Relaxed crystal structures

RbTaO3 (Pm-3m), relaxed in r2SCANh:
{"group": "Pm-3m", "cell": {"a": 4.023}, "sites": [["Rb", "1a", 0, 0, 0], ["Ta", "1b", 0.5, 0.5, 0.5], ["O", "3c", 0, 0.5, 0.5]]}

RbNbO3 (Pm-3m), relaxed in r2SCANh:
{"group": "Pm-3m", "cell": {"a": 4.027}, "sites": [["Rb", "1a", 0, 0, 0], ["Nb", "1b", 0.5, 0.5, 0.5], ["O", "3c", 0, 0.5, 0.5]]}

Li3AuO (Pm-3m), relaxed in r2SCANh:
{"group": "Pm-3m", "cell": {"a": 3.921}, "sites": [["Au", "1a", 0, 0, 0], ["O", "1b", 0.5, 0.5, 0.5], ["Li", "3c", 0, 0.5, 0.5]]}

RaTiO3 (Pm-3m), relaxed in r2SCANh:
{"group": "Pm-3m", "cell": {"a": 4.038}, "sites": [["Ra", "1a", 0, 0, 0], ["Ti", "1b", 0.5, 0.5, 0.5], ["O", "3c", 0, 0.5, 0.5]]}

TlTaO3 (Pm-3m), relaxed in r2SCANh:
{"group": "Pm-3m", "cell": {"a": 4.035}, "sites": [["Tl", "1a", 0, 0, 0], ["Ta", "1b", 0.5, 0.5, 0.5], ["O", "3c", 0, 0.5, 0.5]]}

Cs3AuO (Pm-3m), relaxed in r2SCANh:
{"group": "Pm-3m", "cell": {"a": 5.786}, "sites": [["Au", "1a", 0, 0, 0], ["O", "1b", 0.5, 0.5, 0.5], ["Cs", "3c", 0, 0.5, 0.5]]}

RbSbO3 (Pm-3m), relaxed in r2SCANh:
{"group": "Pm-3m", "cell": {"a": 4.003}, "sites": [["Rb", "1a", 0, 0, 0], ["Sb", "1b", 0.5, 0.5, 0.5], ["O", "3c", 0, 0.5, 0.5]]}
